Relaxed structures: amorphous Co67P21Si12

A learned potential made each cell by melting and quenching, and DFT then relaxed it at 0 K.

A cell of the glass, with its volume free (Co67P21Si12), relaxed in r2SCAN:
100
Lattice="10.2783 0 0 0 10.2783 0 0 0 10.2783" pbc="T T T"
P 5.793 4.999 0.126
Co 2.901 7.553 0.056
Co 2.892 2.581 0.218
Si 4.61 0.87 0.25
Co 6.352 9.492 0.389
Co 6.86 1.418 0.546
Co 0.126 3.268 0.554
Co 7.759 3.65 0.553
Si 7.959 7.76 0.598
Co 0.207 0.534 0.742
Co 1.578 5.071 0.799
Si 9.388 5.535 0.777
P 8.87 1.837 1.273
Co 0.724 7.184 1.445
Co 7.144 5.836 1.547
Co 4.298 9.078 1.524
Si 3.622 4.255 1.591
P 1.995 1.302 1.804
Co 4.638 6.289 1.827
Co 8.257 9.97 1.818
Co 5.087 2.435 1.956
Co 1.842 9.441 2.043
P 2.792 7.45 2.249
P 10.026 8.917 2.271
Co 6.348 8.101 2.498
Si 5.973 0.214 2.61
P 6.537 4.014 2.609
Co 8.878 4.37 2.655
Co 7.477 2.024 2.91
Co 10.273 2.144 2.921
Co 8.715 7.194 2.867
Co 3.674 0.746 3.147
Co 2.439 2.977 3.073
Co 2.278 5.576 3.221
P 0.629 4.187 3.301
Co 4.603 4.325 3.635
Co 6.349 6.053 3.825
Co 1.217 7.924 3.881
Co 0.056 10.236 3.967
Co 4.086 7.173 4.073
Co 7.79 9.476 4.143
Si 2.977 9.269 4.243
P 4.833 2.209 4.264
P 8.669 1.363 4.603
P 8.19 5.234 4.589
Co 10.258 5.95 4.593
Co 5.247 9.416 4.566
Si 1.763 1.505 4.709
Co 9.365 3.468 4.949
Co 6.71 3.564 4.857
P 9.687 8.474 5.033
P 3.305 5.375 5.088
Co 6.532 1.108 5.159
P 5.953 7.603 5.338
Co 1.467 4.129 5.394
Co 8.116 7.133 5.566
Co 3.673 0.781 5.716
Co 3.657 3.293 5.772
Co 5.326 5.244 5.91
Co 1.421 9.489 5.95
Si 1.549 7.137 5.99
Co 10.233 1.363 6.137
Co 3.788 8.294 6.448
Co 7.302 9.288 6.509
Co 8.155 2.345 6.796
Co 7.613 4.781 6.814
P 0.06 3.498 6.95
Si 5.314 10.187 6.91
Co 5.722 2.677 6.993
Co 1.971 2.084 7.091
Co 2.905 5.58 7.196
Co 9.755 8.381 7.206
Co 0.354 5.748 7.319
Co 6.369 7.057 7.416
P 8.83 0.287 7.49
P 2.693 10.144 7.612
P 8.62 6.597 7.658
Si 3.679 3.494 8.09
Co 1.843 8.127 8.142
Co 5.487 5.011 8.192
Co 0.584 0.084 8.339
Co 4.108 1.296 8.286
Si 4.138 7.001 8.339
Co 6.716 0.79 8.481
Si 7.23 3.267 8.641
P 6.698 8.763 8.674
Co 1.505 3.96 8.752
Co 9.332 4.268 8.806
Co 4.437 9.194 8.98
P 1.632 6.092 9.143
Co 8.977 1.753 9.289
P 1.093 1.918 9.333
Co 7.595 5.781 9.365
Co 9.867 7.122 9.416
Co 8.691 9.446 9.496
Co 5.3 3.001 9.739
Co 3.667 5.145 9.791
Co 2.487 0.05 10.004
Co 5.618 7.211 10.044
P 0.75 8.832 10.076

A cell of the glass, with its volume free (Co67P21Si12), relaxed in r2SCAN:
100
Lattice="10.3277 0 0 0 10.3277 0 0 0 10.3277" pbc="T T T"
Co 8.569 0.579 0.01
P 8.421 5.377 0.149
Co 6.385 4.463 0.284
Si 2.584 4.774 0.297
Co 0.358 4.72 0.54
Si 1.052 7.005 0.624
Co 9.971 8.898 0.551
Co 3.438 7.085 0.672
Co 4.029 9.933 0.651
Co 5.223 2.074 0.824
P 5.548 6.439 0.926
Co 6.4 8.446 0.894
P 6.121 0.197 1.31
Si 3.104 1.713 1.432
Co 1.451 0.128 1.652
Co 9.944 2.349 1.679
Co 4.334 4.666 1.67
Co 7.569 1.795 1.799
Co 9.439 6.48 1.905
P 8.328 8.378 1.895
Co 8.156 4.324 2.03
P 2.845 8.673 2.107
P 6.169 3.448 2.206
Co 2.002 3.471 2.289
Co 9.465 10.301 2.43
Co 1.825 5.914 2.545
Co 0.787 8.175 2.548
P 0.038 4.379 2.671
Co 6.562 7.17 2.948
Co 4.16 6.669 3
Co 4.819 9.001 3.016
Co 4.351 2.595 3.163
Co 7.141 9.876 3.17
Co 3.059 0.424 3.521
P 8.522 1.602 3.725
Co 0.48 1.699 3.81
Si 3.446 4.617 3.853
Co 5.871 4.972 3.915
P 8.072 5.721 3.863
P 5.252 0.574 3.954
Co 8.964 7.888 3.984
Si 0.784 9.78 4.019
Co 6.626 2.532 4.222
Co 9.015 3.646 4.202
Si 0.81 6.9 4.428
Co 2.603 8.394 4.387
Si 2.421 2.422 4.491
Co 1.084 4.396 4.625
Co 9.111 0.035 4.966
Si 4.825 7.445 5.006
Co 2.824 6.17 5.327
Co 6.99 6.933 5.408
Co 4.314 1.663 5.502
Co 6.665 0.434 5.599
Co 9.463 6.124 5.716
P 7.864 8.839 5.67
Co 4.277 9.562 5.705
Co 2.017 0.286 5.752
Co 7.464 4.523 5.82
Co 0.191 8.57 6.023
Si 5.614 3.291 6.142
Co 3.132 3.813 6.057
P 9.663 3.926 6.2
Co 8.305 2.169 6.34
Co 5.083 5.461 6.33
Co 1.034 2.52 6.629
P 10.278 0.482 6.708
Co 1.036 5.041 7.052
Co 2.42 8.424 7.126
P 3.177 1.904 7.328
P 3.212 5.5 7.379
P 6.889 6.055 7.373
Co 5.243 7.726 7.376
P 5.91 9.764 7.374
Co 8.36 7.663 7.458
P 0.191 7.01 7.605
Co 8.049 10.235 7.6
Co 5.472 1.625 7.718
Co 8.932 5.112 8.029
Co 1.755 0.455 8.166
Co 6.631 3.999 8.155
Co 3.991 9.822 8.326
Co 10.171 9.206 8.406
Co 9.835 1.597 8.511
Co 2.572 3.742 8.568
Si 7.519 1.945 8.723
P 0.303 3.612 8.726
Co 1.964 6.45 8.918
P 3.751 7.796 8.989
Co 4.507 5.597 9.161
Si 4.815 3.325 9.318
Co 6.955 6.607 9.433
Co 6.245 0.155 9.502
Co 3.588 1.487 9.451
Si 7.979 8.71 9.504
Co 9.621 6.908 9.573
Co 1.99 8.919 9.798
P 0.497 0.354 10.045
Co 8.774 3.283 10.011
Co 1.322 2.372 10.324

A cell of the glass, with its volume free (Co67P21Si12), relaxed in r2SCAN:
100
Lattice="10.2772 0 0 0 10.2772 0 0 0 10.2772" pbc="T T T"
Co 9.518 6.815 0.016
Co 10.053 2.821 0.14
P 3.263 5.152 0.251
Co 1.849 1.429 0.444
Si 6.68 3.221 0.451
Co 3.07 9.287 0.493
Co 7.06 0.168 0.605
P 4.008 0.982 0.564
Co 6.825 6.259 0.598
P 9.386 0.837 0.801
P 9.793 4.876 0.829
Co 4.533 6.986 0.842
Si 0.968 7.845 1.038
Co 5.034 4.425 1.6
Co 0.862 10.011 1.611
Co 9.045 8.633 1.668
Co 5.553 1.776 1.812
Co 2.51 3.614 1.88
Co 2.438 6.326 1.865
Co 6.406 8.416 1.881
Co 8.078 2.176 1.984
Co 7.912 4.691 2.065
P 7.903 6.903 2.5
Co 3.194 1.031 2.641
Si 0.971 1.837 2.556
Co 10.2 3.788 2.593
Co 10.105 6.394 2.619
Co 2.511 8.703 2.732
Si 4.628 9.582 2.727
Si 7.058 0.115 2.945
Co 5.855 6.188 2.942
Co 9.358 0.397 3.104
P 4.185 2.873 3.213
P 1.528 4.974 3.285
P 3.973 7.213 3.294
Co 6.23 3.569 3.532
Si 0.258 8.661 3.498
Co 3.796 4.965 3.867
Co 8.148 8.585 3.901
P 8.518 3.794 4.02
Co 1.379 0.263 4.246
Co 5.33 0.882 4.282
Co 1.983 6.811 4.282
Co 5.741 8.322 4.318
Co 2.106 3.064 4.404
Co 7.737 1.71 4.459
Co 10.017 2.251 4.514
Co 7.989 6.001 4.538
Co 0.032 4.899 4.931
Co 3.523 9.258 4.91
P 5.788 5.486 5.049
Si 3.258 1.212 5.145
Co 10.071 7.263 5.21
Co 9.437 10.146 5.41
Co 4.645 3.132 5.48
Co 4.029 6.828 5.665
Co 7.159 3.946 5.767
P 1.704 8.363 5.81
Si 2.737 4.693 5.926
Co 6.939 9.924 5.931
P 8.346 8.157 6.017
P 0.727 1.377 6.153
P 6.494 1.88 6.193
Co 6.466 7.224 6.415
P 5.017 8.87 6.498
Co 8.763 1.881 6.725
Co 0.692 3.609 6.843
Co 2.193 10.224 6.825
Co 4.745 0.768 6.93
Co 1.603 6.382 6.882
Co 2.74 2.485 6.973
Co 5.128 5.129 7.141
Co 9.021 5.275 7.089
Co 0.187 8.692 7.336
Si 8.642 10.077 7.693
P 3.708 6.754 7.881
P 4.579 3.091 8.02
Co 6.885 3.228 8.027
P 7.052 5.665 8.121
Co 8.281 7.606 8.136
Co 0.483 1.214 8.33
P 9.28 3.221 8.348
Co 2.923 4.702 8.343
P 0.02 6.836 8.323
Co 3.926 8.911 8.403
Co 6.481 9.64 8.464
Co 3.154 0.965 8.796
Co 5.766 7.272 8.828
Co 0.404 4.869 9.009
Si 1.64 9.467 8.989
Co 8.231 1.426 9.235
Si 1.707 2.998 9.151
Co 5.673 1.537 9.368
Co 5.401 4.855 9.54
Co 2.14 6.969 9.483
Co 8.158 4.549 9.695
Co 9.648 9.435 9.677
Co 3.842 3.049 10.109
Si 7.64 8.272 10.158
P 5.235 8.95 10.251

A cell of the glass, with its volume free (Co67P21Si12), relaxed in r2SCAN:
100
Lattice="10.3296 0 0 0 10.3296 0 0 0 10.3296" pbc="T T T"
Co 5.241 6.784 0.104
Si 5.416 9.063 0.074
Co 1.605 3.396 0.313
P 1.311 9.659 0.444
Co 3.387 10.23 0.387
Co 7.554 10.326 0.423
Co 7.714 5.971 0.453
Co 2.863 7.746 0.593
Si 8.782 8.116 0.886
Co 4.173 4.073 0.968
Si 3.376 1.932 1.213
Si 9.86 5.971 1.363
P 7.936 4.112 1.497
Co 0.649 7.853 1.521
Si 6.396 2.13 1.641
Co 1.994 5.495 1.643
Co 6.702 8.056 1.722
P 0.582 2.01 1.784
P 4.072 6.215 1.816
Co 9.952 10.143 1.795
Co 8.685 2.004 1.925
Co 5.498 0.024 2.018
Co 10.322 4.038 2.314
Co 6.082 5.553 2.326
P 3.412 9.283 2.301
P 7.759 9.941 2.519
Co 2.002 0.596 2.712
Co 2.292 3.237 2.752
Co 8.447 5.643 3.096
Co 2.617 7.434 3.118
Co 4.606 2.249 3.183
Co 8.862 8.155 3.248
Co 7.089 3.5 3.34
Co 0.454 6.422 3.578
Co 4.903 8.539 3.646
Si 0.694 8.978 3.61
Co 6.983 1.248 3.725
P 2.276 5.219 3.833
P 6.826 7.194 3.786
Co 0.162 2.267 4.008
Co 9.076 0.288 4.138
P 5.253 4.12 4.119
Co 4.423 6.04 4.133
P 5.142 0.326 4.275
P 9.695 4.36 4.369
Si 2.484 1.83 4.566
Co 7.047 9.318 4.675
Co 3.198 9.927 4.965
Co 3.318 3.814 5.143
Co 6.979 5.298 5.058
P 3.511 7.694 5.14
Co 0.941 0.23 5.241
Co 8.246 2.854 5.256
Si 9.354 6.77 5.298
Co 5.694 2.388 5.552
Co 1.328 7.932 5.591
Co 5.751 7.522 5.736
Co 1.089 5.276 5.777
P 9.655 1.377 6.013
Co 9.285 8.93 5.99
Co 9.233 4.737 6.443
Co 5.245 10.243 6.412
Co 7.583 0.792 6.471
Co 1.163 2.689 6.493
Co 3.545 1.694 6.734
Co 3.708 6.146 6.696
P 5.816 5.616 6.827
P 7.213 8.849 6.843
P 2.207 10.234 6.978
Co 7.092 3.653 7.146
Co 3.593 8.572 7.071
P 2.537 4.369 7.173
Co 7.867 6.729 7.179
Co 4.619 3.871 7.428
Co 0.23 0.489 7.79
Co 1.569 6.767 7.827
P 10.321 8.306 7.824
Co 5.78 1.819 7.873
Co 9.245 2.667 7.859
Co 5.528 7.571 8.084
Co 0.655 4.483 8.274
Si 4.107 0.097 8.546
Co 6.379 9.892 8.522
Si 8.519 4.925 8.606
Si 8.122 0.93 8.775
P 1.093 2.338 8.77
Co 1.957 9.055 8.838
Co 6.322 5.301 8.869
P 3.5 7.298 8.889
Co 3.365 2.301 9.187
Co 3.231 5.057 9.245
Co 9.67 6.778 9.341
Co 7.397 7.908 9.424
P 5.295 3.518 9.475
Co 9.759 9.403 9.642
Co 7.411 2.962 9.811
Si 1.261 5.921 9.963
Co 5.396 1.333 10.191
Co 9.947 1.483 10.167
Co 9.587 3.996 10.324
